Relaxed point defects in Ge5As2Te8 (P-3m1)

Each is one defect in a periodic cell, named by the atoms that it adds and removes. Nearby atoms may have rearranged, and its site needn't be the most stable one. Unless it was free, the lattice is the bulk crystal's, which may come from another functional.

Zr in place of one As atom (As13Ge35Te56Zr, charge +1), relaxed in HSE06:
105
Lattice="-8.2978 -7.1861 0 -10.3723 3.5931 0 2.0745 3.5931 -27.0051" pbc="T T T"
Ge -12.563 -0.033 -26.998
Te -8.166 -2.391 -25.265
Te -14.383 1.198 -25.268
Te -10.242 1.186 -25.265
Te -6.089 1.195 -25.269
Te -1.932 1.188 -25.283
Te -8.181 4.788 -25.255
Te -4.011 4.788 -25.27
Ge -14.642 -1.199 -23.598
Ge -10.454 -1.231 -23.589
Ge -8.412 2.328 -23.56
Ge -4.234 2.325 -23.59
Ge -0.082 2.324 -23.603
Ge -12.542 2.4 -23.604
Ge -6.339 -1.252 -23.522
Te -6.064 3.575 -21.862
Te -6.095 -3.609 -21.835
Te -12.291 -0.009 -21.802
Te -8.154 -0.012 -21.805
Te -3.995 -0.038 -21.821
Te -10.214 3.57 -21.793
Te -1.917 3.566 -21.796
Ge -12.408 -2.469 -20.343
Ge -6.291 1.22 -20.151
Ge -14.648 1.1 -20.099
Ge -2.152 1.085 -20.072
Ge -10.464 1.15 -20.055
Ge -8.353 -2.485 -20.038
Ge -8.366 4.699 -20.026
Te -12.333 2.345 -18.363
Te -8.153 2.355 -18.365
Te 0.191 2.385 -18.359
Te -10.26 -1.261 -18.331
Te -6.075 -1.277 -18.325
Te -14.398 -1.221 -18.346
Te -4.028 2.326 -18.32
Zr -6.038 -3.668 -16.636
As -4.198 0.101 -16.578
As -10.546 3.453 -16.6
As -10.504 -3.643 -16.536
As -8.492 -0.216 -16.539
As -6.402 3.436 -16.489
As -12.537 -0.126 -16.414
Te -8.222 -2.509 -15.059
Te -10.315 1.107 -15.074
Te -1.978 1.141 -15.071
Te -12.319 -2.456 -14.97
Te -4.004 -2.434 -14.974
Te -6.081 1.191 -15.004
Te -8.244 4.716 -15.017
Te -14.393 -1.202 -12.057
Te -8.298 -4.662 -11.989
Te -6.181 -1.153 -12.015
Te -10.362 -1.003 -11.96
Te -12.419 2.5 -11.954
Te -8.265 2.514 -11.984
Te -4.111 2.393 -11.932
As -12.512 -0.012 -10.568
As -6.503 -3.417 -10.47
As -4.352 0.013 -10.468
As -6.403 3.724 -10.499
As -10.602 3.768 -10.471
As -8.567 0.252 -10.448
As -10.63 -3.643 -10.333
Te -4.092 -2.364 -8.564
Te -16.516 -2.349 -8.618
Te -12.386 -2.348 -8.605
Te -8.222 -2.331 -8.636
Te -6.155 1.229 -8.587
Te -10.322 1.294 -8.623
Te -2.012 1.286 -8.64
Ge -8.396 -4.703 -6.97
Ge -6.29 -1.167 -7.001
Ge -8.406 2.465 -6.988
Ge -2.289 -1.225 -6.869
Ge -14.682 -1.148 -6.947
Ge -10.514 -1.128 -6.95
Ge -4.325 2.418 -6.906
Te -6.104 -3.573 -5.154
Te -10.249 -3.544 -5.186
Te -12.325 0.038 -5.18
Te -8.179 0.034 -5.162
Te -4.052 0.034 -5.15
Te -10.244 3.645 -5.185
Te -14.413 -3.565 -5.143
Ge -16.728 -2.396 -3.472
Ge -8.417 -2.351 -3.504
Ge -10.453 1.223 -3.5
Ge -6.373 1.194 -3.456
Ge -2.173 1.217 -3.494
Ge -12.572 -2.417 -3.441
Ge -4.286 -2.414 -3.425
Te -12.314 -4.782 -1.726
Te -8.185 -4.768 -1.707
Te -14.396 -1.192 -1.72
Te -10.245 -1.169 -1.723
Te -6.106 -1.185 -1.7
Te -1.943 -1.178 -1.724
Te -8.178 2.412 -1.698
Ge -12.545 -0.007 -0.067
Ge -10.479 -3.617 -0.029
Ge -6.357 -3.607 -0.016
Ge -8.417 -0.034 -0.006
Ge -4.26 -0.011 -0.019
Ge -0.115 -0.004 -0.027

Zr in place of one As atom (As13Ge35Te56Zr, atomic moments summing to 0.6 μB), relaxed in HSE06:
105
Lattice="-8.2978 -7.1861 0 -10.3723 3.5931 0 2.0745 3.5931 -27.0051" pbc="T T T"
Ge -8.395 -0.054 -27.002
Te -8.147 -2.393 -25.273
Te -14.369 1.203 -25.276
Te -10.227 1.187 -25.275
Te -6.075 1.204 -25.283
Te -1.915 1.192 -25.273
Te -8.156 4.796 -25.267
Te -3.998 4.793 -25.275
Ge -14.627 -1.227 -23.565
Ge -4.228 2.31 -23.565
Ge -10.459 -1.265 -23.532
Ge -6.315 -1.277 -23.508
Ge -12.538 2.34 -23.546
Ge -8.4 2.303 -23.538
Ge -0.071 2.295 -23.543
Te -6.082 -3.601 -21.824
Te -12.285 -0.03 -21.802
Te -8.156 -0.034 -21.808
Te -3.997 -0.034 -21.821
Te -10.205 3.563 -21.799
Te -6.07 3.571 -21.845
Te -1.917 3.555 -21.788
Ge -4.178 4.653 -20.182
Ge -14.596 1.096 -20.079
Ge -6.316 1.16 -20.101
Ge -8.371 -2.539 -20.007
Ge -10.455 1.086 -20.016
Ge -2.152 1.07 -20.045
Ge -8.367 4.645 -20.007
Te -8.169 2.342 -18.366
Te 0.169 2.354 -18.369
Te -10.276 -1.273 -18.321
Te -6.051 -1.308 -18.343
Te -14.412 -1.221 -18.35
Te -12.327 2.322 -18.344
Te -4.033 2.294 -18.341
As -10.537 -3.746 -16.512
Zr -6.146 -3.686 -16.528
As -12.586 -0.202 -16.499
As -8.537 -0.218 -16.479
As -4.248 -0.059 -16.541
As -10.54 3.413 -16.53
As -6.376 3.353 -16.467
Te -12.367 -2.504 -14.99
Te -8.247 -2.522 -15.022
Te -4 -2.438 -14.972
Te -10.33 1.093 -15.02
Te -6.102 1.122 -14.992
Te -1.998 1.096 -15.03
Te -8.206 4.699 -15.009
Te -8.281 -4.652 -12.013
Te -14.459 -1.111 -12.035
Te -6.185 -1.108 -12.023
Te -10.375 -1.03 -11.972
Te -12.406 2.54 -11.992
Te -8.263 2.496 -12.001
Te -4.113 2.498 -11.997
As -10.624 -3.452 -10.462
As -6.469 -3.424 -10.491
As -12.621 0.108 -10.524
As -4.386 0.112 -10.485
As -8.561 0.222 -10.466
As -6.44 3.737 -10.501
As -10.614 3.8 -10.487
Te -8.225 -2.315 -8.65
Te -2.01 1.307 -8.66
Te -16.517 -2.316 -8.649
Te -12.384 -2.304 -8.648
Te -4.082 -2.309 -8.641
Te -10.315 1.301 -8.634
Te -6.157 1.277 -8.646
Ge -8.416 -4.701 -6.98
Ge -14.667 -1.107 -6.975
Ge -10.505 -1.108 -6.973
Ge -6.339 -1.136 -6.981
Ge -2.24 -1.126 -6.958
Ge -8.425 2.475 -6.965
Ge -4.301 2.472 -6.958
Te -14.398 -3.524 -5.191
Te -10.243 -3.533 -5.198
Te -6.097 -3.534 -5.191
Te -12.314 0.068 -5.201
Te -8.167 0.061 -5.198
Te -4.031 0.069 -5.192
Te -10.238 3.656 -5.194
Ge -16.707 -2.387 -3.469
Ge -12.553 -2.38 -3.472
Ge -8.409 -2.375 -3.476
Ge -4.258 -2.383 -3.466
Ge -10.465 1.212 -3.475
Ge -6.341 1.214 -3.472
Ge -2.176 1.216 -3.479
Te -12.301 -4.768 -1.736
Te -8.159 -4.762 -1.727
Te -14.38 -1.17 -1.735
Te -10.23 -1.166 -1.733
Te -6.081 -1.166 -1.729
Te -1.928 -1.172 -1.732
Te -8.16 2.428 -1.732
Ge -14.622 -3.627 0.001
Ge -6.329 -3.612 -0.014
Ge -12.54 -0.029 -0.022
Ge -8.394 -0.038 0.001
Ge -4.244 -0.022 -0.001
Ge -0.104 -0.028 0.002

One interstitial H atom (As14Ge35HTe56, charge +1), loosely relaxed in r2SCAN+rVV10:
106
Lattice="-8.2978 -7.1861 0 -10.3723 3.5931 0 2.0745 3.5931 -27.0051" pbc="T T T"
Ge -12.543 -0.034 -26.973
Ge -8.396 -0.034 -26.974
Ge -4.252 -0.038 -26.968
Ge -10.47 3.557 -26.981
Ge -6.32 3.565 -26.985
Ge -2.166 3.561 -26.978
Ge 1.977 3.561 -26.969
Te -8.156 -2.355 -25.269
Te -14.38 1.234 -25.271
Te -10.232 1.237 -25.274
Te -6.082 1.236 -25.278
Te -1.933 1.237 -25.281
Te -8.161 4.825 -25.278
Te -4.007 4.83 -25.278
Ge -14.621 -1.232 -23.504
Ge -10.472 -1.229 -23.504
Ge -6.321 -1.225 -23.496
Ge -12.546 2.369 -23.5
Ge -8.398 2.373 -23.499
Ge -4.247 2.369 -23.498
Ge -0.097 2.364 -23.507
Te -6.086 -3.556 -21.806
Te -12.307 0.039 -21.806
Te -8.163 0.04 -21.799
Te -4.01 0.039 -21.8
Te -10.234 3.629 -21.802
Te -6.084 3.631 -21.802
Te -1.93 3.627 -21.807
Ge -12.543 -2.43 -20.012
Ge -8.394 -2.44 -20.017
Ge -14.625 1.158 -20.011
Ge -10.472 1.156 -20.011
Ge -6.329 1.154 -20.008
Ge -2.169 1.161 -20.008
Ge -8.399 4.75 -20.003
Te -14.426 -1.19 -18.352
Te -10.263 -1.19 -18.345
Te -6.132 -1.19 -18.336
Te -12.355 2.407 -18.345
Te -8.208 2.402 -18.339
Te -4.055 2.404 -18.34
Te 0.098 2.404 -18.341
As -10.548 -3.69 -16.476
As -6.386 -3.683 -16.451
As -12.56 -0.111 -16.509
As -8.45 -0.083 -16.457
As -4.315 -0.071 -16.474
As -10.554 3.512 -16.471
As -6.401 3.507 -16.466
Te -4.019 -2.451 -15.003
Te -12.37 -2.42 -14.936
Te -8.217 -2.417 -14.913
Te -10.311 1.17 -14.942
Te -6.164 1.182 -14.924
Te -2.011 1.185 -14.93
Te -8.229 4.758 -14.914
Te -5.797 -1.293 -12.268
Te -8.207 -4.748 -12.062
Te -8.263 2.409 -12.058
Te -12.354 2.485 -12.069
Te -4.075 2.454 -12.072
Te -14.448 -1.206 -12.039
Te -10.368 -1.102 -12.04
H -7.128 -0.572 -11.399
As -4.112 -0.034 -10.582
As -6.299 -3.776 -10.458
As -10.531 -3.602 -10.494
As -12.635 -0.094 -10.453
As -6.371 3.476 -10.493
As -10.535 3.67 -10.522
As -8.717 0.113 -10.392
Te -16.493 -2.381 -8.674
Te -12.349 -2.372 -8.673
Te -8.199 -2.354 -8.676
Te -4.052 -2.355 -8.653
Te -6.124 1.194 -8.685
Te -1.983 1.248 -8.683
Te -10.361 1.283 -8.617
Ge -8.384 -4.787 -6.966
Ge -10.431 -1.257 -6.957
Ge -6.328 -1.24 -6.978
Ge -4.292 2.347 -6.965
Ge -14.608 -1.219 -6.941
Ge -2.221 -1.227 -6.905
Ge -8.353 2.324 -6.909
Te -10.221 -3.555 -5.225
Te -6.074 -3.551 -5.218
Te -14.381 -3.542 -5.227
Te -8.149 0.032 -5.216
Te -12.304 0.052 -5.22
Te -4.024 0.055 -5.206
Te -10.215 3.638 -5.223
Ge -16.691 -2.428 -3.453
Ge -10.455 1.171 -3.454
Ge -8.388 -2.45 -3.44
Ge -12.532 -2.427 -3.44
Ge -4.224 -2.437 -3.446
Ge -6.322 1.165 -3.422
Ge -2.157 1.161 -3.442
Te -8.162 -4.755 -1.738
Te -12.302 -4.75 -1.746
Te -14.376 -1.167 -1.744
Te -10.225 -1.158 -1.749
Te -6.075 -1.157 -1.747
Te -1.927 -1.155 -1.745
Te -8.162 2.442 -1.732

One interstitial H atom (As14Ge35HTe56, charge -1), relaxed in r2SCAN+rVV10:
106
Lattice="-8.2978 -7.1861 0 -10.3723 3.5931 0 2.0745 3.5931 -27.0051" pbc="T T T"
Ge -12.533 -0.015 -26.994
Ge -4.244 -0.022 -26.996
Ge -6.346 3.596 -26.981
Ge -2.171 3.59 -26.997
Ge 1.954 3.607 -26.984
Te -10.248 1.272 -25.252
Te -6.097 1.264 -25.252
Te -8.178 -2.314 -25.246
Te -14.384 1.256 -25.243
Te -1.95 1.277 -25.25
Te -8.179 4.87 -25.247
Te -4.021 4.857 -25.238
Ge -14.62 -1.201 -23.522
Ge -10.486 -1.189 -23.504
Ge -6.332 -1.185 -23.517
Ge -12.544 2.39 -23.516
Ge -8.408 2.393 -23.517
Ge -4.25 2.386 -23.531
Ge -0.111 2.408 -23.526
Te -6.091 -3.528 -21.776
Te -12.325 0.074 -21.784
Te -8.167 0.069 -21.79
Te -4.024 0.062 -21.788
Te -6.101 3.648 -21.788
Te -10.239 3.671 -21.785
Te -1.953 3.662 -21.787
Ge -12.57 -2.436 -20.023
Ge -8.399 -2.401 -20.039
Ge -14.625 1.181 -20.012
Ge -10.479 1.208 -20.027
Ge -6.308 1.188 -20.007
Ge -2.21 1.184 -20.013
Ge -8.388 4.785 -20.039
Te -10.306 -1.149 -18.354
Te 0.087 2.427 -18.35
Te -14.426 -1.157 -18.314
Te -6.123 -1.163 -18.33
Te -12.356 2.439 -18.317
Te -8.199 2.432 -18.315
Te -4.092 2.424 -18.35
As -8.495 -0.064 -16.564
As -6.418 -3.689 -16.527
As -10.527 -3.614 -16.493
As -4.323 -0.07 -16.456
As -10.549 3.533 -16.463
As -6.392 3.526 -16.453
As -12.621 -0.057 -16.446
Te -8.301 -2.432 -15.038
Te -12.35 -2.381 -14.919
Te -4.094 -2.379 -14.905
Te -10.281 1.182 -14.945
Te -6.17 1.184 -14.925
Te -2.014 1.238 -14.948
Te -8.228 4.808 -14.927
Te -12.05 2.466 -12.265
Te -14.341 -1.214 -12.067
Te -6.529 -1.173 -12.149
Te -4.107 2.437 -12.077
Te -8.195 2.516 -12.11
Te -8.327 -4.734 -12.042
Te -10.305 -1.159 -12.007
H -4.1 -2.259 -11.423
As -4.126 -0.824 -10.865
As -6.185 3.57 -10.716
As -10.391 3.633 -10.587
As -6.579 -3.501 -10.519
As -12.397 -0.264 -10.503
As -8.481 -0.011 -10.469
As -10.587 -3.743 -10.443
Te -8.244 -2.32 -8.663
Te -1.99 1.192 -8.679
Te -12.373 -2.367 -8.633
Te -16.514 -2.333 -8.623
Te -6.143 1.236 -8.619
Te -10.298 1.282 -8.64
Te -4.066 -2.414 -8.539
Ge -8.266 2.344 -7.088
Ge -8.367 -4.895 -7.03
Ge -6.266 -1.176 -7.024
Ge -14.695 -1.257 -6.903
Ge -2.184 -1.236 -6.923
Ge -10.497 -1.149 -6.929
Ge -4.291 2.291 -6.925
Te -14.41 -3.557 -5.163
Te -10.27 -3.488 -5.19
Te -4.042 0.041 -5.174
Te -12.334 0.068 -5.154
Te -8.182 0.065 -5.163
Te -10.271 3.672 -5.163
Te -6.127 -3.523 -5.145
Ge -12.508 -2.456 -3.488
Ge -16.723 -2.397 -3.468
Ge -8.419 -2.38 -3.5
Ge -10.446 1.199 -3.479
Ge -2.108 1.174 -3.516
Ge -4.283 -2.424 -3.415
Ge -6.356 1.179 -3.423
Te -12.317 -4.732 -1.718
Te -8.184 -4.71 -1.701
Te -14.396 -1.142 -1.701
Te -10.263 -1.113 -1.699
Te -6.115 -1.139 -1.688
Te -1.948 -1.113 -1.716
Te -8.18 2.463 -1.697
Ge -10.485 -3.591 -0.017
Ge -12.554 -0.01 0.002

One interstitial H atom (As14Ge35HTe56, atomic moments summing to 0.6 μB), relaxed in r2SCAN+rVV10:
106
Lattice="-8.2978 -7.1861 0 -10.3723 3.5931 0 2.0745 3.5931 -27.0051" pbc="T T T"
Ge -12.546 -0.034 -26.988
Ge -8.395 -0.031 -26.985
Ge -4.251 -0.032 -26.983
Ge -10.474 3.565 -26.984
Ge -6.321 3.572 -26.993
Ge -2.17 3.561 -26.983
Ge 1.983 3.568 -26.993
Te -8.151 -2.351 -25.261
Te -14.379 1.24 -25.26
Te -10.231 1.243 -25.263
Te -6.081 1.245 -25.266
Te -1.936 1.241 -25.262
Te -8.158 4.837 -25.267
Te -4.008 4.834 -25.26
Ge -14.615 -1.229 -23.509
Ge -10.466 -1.229 -23.509
Ge -6.315 -1.228 -23.506
Ge -12.541 2.366 -23.503
Ge -8.389 2.372 -23.514
Ge -4.244 2.37 -23.502
Ge -0.091 2.365 -23.512
Te -6.077 -3.556 -21.794
Te -12.3 0.038 -21.795
Te -8.152 0.038 -21.793
Te -4 0.038 -21.789
Te -10.225 3.63 -21.793
Te -6.081 3.63 -21.79
Te -1.923 3.628 -21.798
Ge -12.533 -2.44 -20.016
Ge -8.376 -2.439 -20.018
Ge -6.321 1.149 -20.009
Ge -14.614 1.153 -20.011
Ge -10.457 1.151 -20.018
Ge -2.16 1.156 -20.014
Ge -8.392 4.744 -20.01
Te -14.415 -1.199 -18.346
Te -10.247 -1.195 -18.347
Te -6.116 -1.198 -18.327
Te -12.343 2.398 -18.341
Te -8.198 2.399 -18.334
Te -4.045 2.396 -18.334
Te 0.115 2.407 -18.331
As -10.542 -3.7 -16.489
As -6.376 -3.685 -16.452
As -12.552 -0.127 -16.547
As -8.439 -0.099 -16.458
As -10.542 3.501 -16.478
As -6.387 3.498 -16.463
As -4.296 -0.097 -16.448
Te -12.366 -2.422 -14.957
Te -14.356 1.128 -14.953
Te -10.301 1.164 -14.951
Te -8.21 -2.427 -14.907
Te -6.148 1.161 -14.907
Te -2.002 1.173 -14.933
Te -8.215 4.754 -14.92
Te -5.749 -1.359 -12.347
Te -8.211 -4.742 -12.054
Te -10.35 -1.125 -12.079
Te -4.082 2.439 -12.064
Te -14.424 -1.228 -12.036
Te -8.267 2.428 -12.04
Te -12.324 2.481 -12.038
H -7.34 -0.556 -11.355
As -4.133 -0.101 -10.644
As -6.29 -3.699 -10.533
As -10.52 -3.636 -10.506
As -12.583 -0.137 -10.459
As -8.606 0.062 -10.492
As -6.38 3.492 -10.47
As -10.521 3.628 -10.453
Te -16.495 -2.353 -8.662
Te -12.353 -2.378 -8.666
Te -8.191 -2.338 -8.705
Te -6.163 1.196 -8.661
Te -2.008 1.265 -8.66
Te -4.055 -2.363 -8.649
Te -10.436 1.341 -8.527
Ge -8.402 -4.784 -6.976
Ge -14.617 -1.21 -6.952
Ge -10.44 -1.231 -6.985
Ge -6.323 -1.235 -7.005
Ge -8.406 2.349 -6.952
Ge -2.178 -1.243 -6.94
Ge -4.32 2.327 -6.945
Te -14.404 -3.529 -5.196
Te -10.242 -3.531 -5.215
Te -6.083 -3.541 -5.206
Te -8.165 0.045 -5.21
Te -12.31 0.052 -5.2
Te -4.071 0.076 -5.161
Te -10.251 3.669 -5.203
Ge -16.706 -2.42 -3.461
Ge -8.402 -2.423 -3.46
Ge -4.236 -2.431 -3.454
Ge -10.461 1.178 -3.462
Ge -6.309 1.163 -3.465
Ge -2.178 1.166 -3.462
Ge -12.545 -2.426 -3.449
Te -12.314 -4.741 -1.727
Te -8.169 -4.735 -1.727
Te -14.385 -1.154 -1.724
Te -6.085 -1.15 -1.73
Te -10.235 -1.142 -1.738
Te -1.937 -1.143 -1.733
Te -8.171 2.455 -1.722

Sb in place of one Te atom (As14Ge35SbTe55, charge -1), relaxed in r2SCAN+rVV10:
105
Lattice="-8.2978 -7.1861 0 -10.3723 3.5931 0 2.0745 3.5931 -27.0051" pbc="T T T"
Te -8.447 -2.437 -25.231
Te -14.672 1.155 -25.233
Te -10.523 1.16 -25.231
Te -6.373 1.16 -25.225
Te -2.224 1.16 -25.226
Te -8.451 4.749 -25.231
Te -4.3 4.747 -25.236
Ge -14.434 -1.167 -23.534
Ge -10.287 -1.167 -23.53
Ge -6.132 -1.164 -23.53
Ge -12.36 2.428 -23.527
Ge -8.213 2.424 -23.527
Ge -4.063 2.425 -23.533
Ge 0.088 2.428 -23.532
Te -6.371 -3.64 -21.749
Te -12.603 -0.043 -21.747
Te -8.451 -0.048 -21.746
Te -4.301 -0.043 -21.742
Te -10.522 3.55 -21.746
Te -6.377 3.543 -21.744
Te -2.226 3.549 -21.745
Ge -12.352 -2.363 -20.011
Ge -8.198 -2.365 -20.007
Ge -14.441 1.23 -20.001
Ge -10.282 1.229 -20.009
Ge -6.128 1.224 -19.999
Ge -1.983 1.229 -20.004
Ge -8.207 4.818 -20.014
Te -14.625 -1.232 -18.292
Te -10.469 -1.236 -18.299
Te -6.325 -1.234 -18.291
Te -12.549 2.363 -18.287
Te -8.399 2.362 -18.294
Te -4.251 2.36 -18.289
Te -0.102 2.358 -18.287
As -10.219 -3.574 -16.458
As -6.055 -3.567 -16.475
As -12.286 0.018 -16.47
As -8.16 0.024 -16.456
As -3.984 0.024 -16.462
As -10.203 3.621 -16.485
As -6.075 3.62 -16.458
Te -4.205 -2.455 -14.887
Te -12.508 -2.443 -14.906
Te -8.364 -2.437 -14.883
Te -10.43 1.137 -14.909
Te -2.144 1.15 -14.888
Te -6.313 1.161 -14.885
Te -8.37 4.745 -14.899
Sb -6.264 -1.179 -12.26
Te -12.526 2.397 -12.167
Te -4.244 2.405 -12.151
Te -8.34 -4.76 -12.068
Te -14.577 -1.187 -12.126
Te -10.402 -1.176 -12.061
Te -8.36 2.394 -12.065
As -4.204 -0.047 -10.844
As -6.052 -3.492 -10.677
As -8.101 0.04 -10.615
As -12.25 0.094 -10.554
As -6.053 3.652 -10.577
As -10.169 -3.528 -10.516
As -10.184 3.647 -10.526
Te -16.681 -2.443 -8.676
Te -12.546 -2.414 -8.691
Te -8.377 -2.43 -8.677
Te -4.238 -2.405 -8.694
Te -10.471 1.183 -8.668
Te -6.292 1.169 -8.692
Te -2.139 1.19 -8.645
Ge -8.276 -4.834 -7.063
Ge -8.18 2.42 -7.055
Ge -10.263 -1.186 -7.011
Ge -6.09 -1.164 -7.026
Ge -1.981 -1.155 -7.041
Ge -14.424 -1.14 -7.045
Ge -4.007 2.406 -7.042
Te -14.651 -3.638 -5.197
Te -10.493 -3.632 -5.186
Te -6.346 -3.628 -5.184
Te -8.436 -0.05 -5.194
Te -12.58 -0.041 -5.205
Te -4.278 -0.03 -5.189
Te -10.502 3.547 -5.184
Ge -16.491 -2.358 -3.538
Ge -12.35 -2.368 -3.53
Ge -8.176 -2.381 -3.522
Ge -4.076 -2.393 -3.534
Ge -10.272 1.211 -3.512
Ge -6.125 1.233 -3.517
Ge -1.956 1.214 -3.508
Te -12.592 -4.83 -1.711
Te -8.431 -4.831 -1.703
Te -14.661 -1.235 -1.712
Te -10.517 -1.249 -1.715
Te -6.358 -1.24 -1.705
Te -2.22 -1.244 -1.715
Te -8.439 2.351 -1.716
Ge -18.578 -3.571 -0.025
Ge -14.427 -3.563 -0.02
Ge -10.269 -3.566 -0.022
Ge -6.122 -3.562 -0.026
Ge -12.35 0.03 -0.035
Ge -8.206 0.034 -0.029
Ge -4.047 0.024 -0.029

Ga in place of one Ge atom (As14GaGe34Te56, charge -1), relaxed in r2SCAN+rVV10:
105
Lattice="-8.2978 -7.1861 0 -10.3723 3.5931 0 2.0745 3.5931 -27.0051" pbc="T T T"
Te -8.15 -2.352 -25.262
Te -14.375 1.239 -25.266
Te -10.227 1.239 -25.268
Te -6.076 1.238 -25.272
Te -1.927 1.236 -25.267
Te -8.151 4.835 -25.267
Te -3.997 4.827 -25.27
Ge -14.609 -1.219 -23.524
Ge -10.467 -1.217 -23.521
Ge -6.316 -1.215 -23.518
Ge -12.538 2.373 -23.519
Ge -8.392 2.378 -23.521
Ge -4.242 2.373 -23.519
Ge -0.095 2.375 -23.52
Te -6.073 -3.558 -21.797
Te -12.3 0.037 -21.79
Te -8.151 0.039 -21.793
Te -4.002 0.035 -21.786
Te -10.229 3.63 -21.79
Te -6.078 3.632 -21.793
Te -1.929 3.63 -21.791
Ge -12.541 -2.432 -20.015
Ge -8.404 -2.427 -20.015
Ge -14.622 1.165 -20.018
Ge -10.473 1.165 -20.014
Ge -6.321 1.164 -20.017
Ge -2.173 1.167 -20.014
Ge -8.4 4.754 -20.014
Te -14.424 -1.189 -18.34
Te -10.276 -1.19 -18.328
Te -6.133 -1.191 -18.338
Te -12.35 2.408 -18.33
Te -8.204 2.4 -18.331
Te -4.052 2.404 -18.333
Te 0.095 2.404 -18.336
As -10.556 -3.675 -16.458
As -6.4 -3.68 -16.465
As -12.63 -0.081 -16.465
As -8.478 -0.081 -16.457
As -4.334 -0.083 -16.463
As -10.555 3.51 -16.466
As -6.404 3.519 -16.463
Te -12.384 -2.417 -14.905
Te -8.226 -2.431 -14.911
Te -4.089 -2.425 -14.913
Te -10.308 1.172 -14.905
Te -6.166 1.173 -14.913
Te -2.015 1.17 -14.92
Te -8.233 4.769 -14.905
Te -8.255 -4.773 -12.09
Te -10.298 -1.182 -12.095
Te -14.474 -1.132 -12.074
Te -6.167 -1.141 -12.092
Te -12.388 2.443 -12.093
Te -8.237 2.442 -12.09
Te -4.105 2.479 -12.104
As -10.522 -3.562 -10.558
As -4.329 0.013 -10.554
As -10.53 3.554 -10.56
As -6.425 -3.639 -10.521
As -8.452 -0.09 -10.529
As -12.699 0.013 -10.487
As -6.395 3.555 -10.523
Te -16.523 -2.37 -8.682
Te -12.374 -2.359 -8.682
Te -8.227 -2.371 -8.702
Te -4.097 -2.348 -8.676
Te -10.289 1.211 -8.679
Te -6.141 1.228 -8.685
Te -1.994 1.214 -8.678
Ge -8.424 -4.821 -7.015
Ge -14.64 -1.217 -7.002
Ge -10.48 -1.24 -7.012
Ga -6.274 -1.203 -7.007
Ge -2.173 -1.22 -7.012
Ge -8.424 2.35 -6.99
Ge -4.254 2.37 -7.017
Te -10.234 -3.556 -5.225
Te -14.379 -3.547 -5.232
Te -6.085 -3.547 -5.218
Te -12.301 0.029 -5.237
Te -8.166 0.045 -5.206
Te -4.016 0.033 -5.232
Te -10.234 3.64 -5.23
Ge -16.683 -2.388 -3.511
Ge -12.545 -2.421 -3.494
Ge -8.395 -2.421 -3.506
Ge -4.248 -2.424 -3.5
Ge -2.176 1.15 -3.5
Ge -10.44 1.155 -3.517
Ge -6.338 1.175 -3.487
Te -12.303 -4.751 -1.745
Te -8.156 -4.754 -1.738
Te -14.379 -1.165 -1.74
Te -10.23 -1.158 -1.743
Te -6.078 -1.161 -1.749
Te -1.931 -1.158 -1.739
Te -8.163 2.441 -1.738
Ge -14.619 -3.619 -0.008
Ge -10.472 -3.62 -0.012
Ge -6.326 -3.621 -0.007
Ge -12.543 -0.021 -0.01
Ge -8.398 -0.013 -0.011
Ge -4.234 -0.03 -0.015
Ge -0.1 -0.02 -0.012
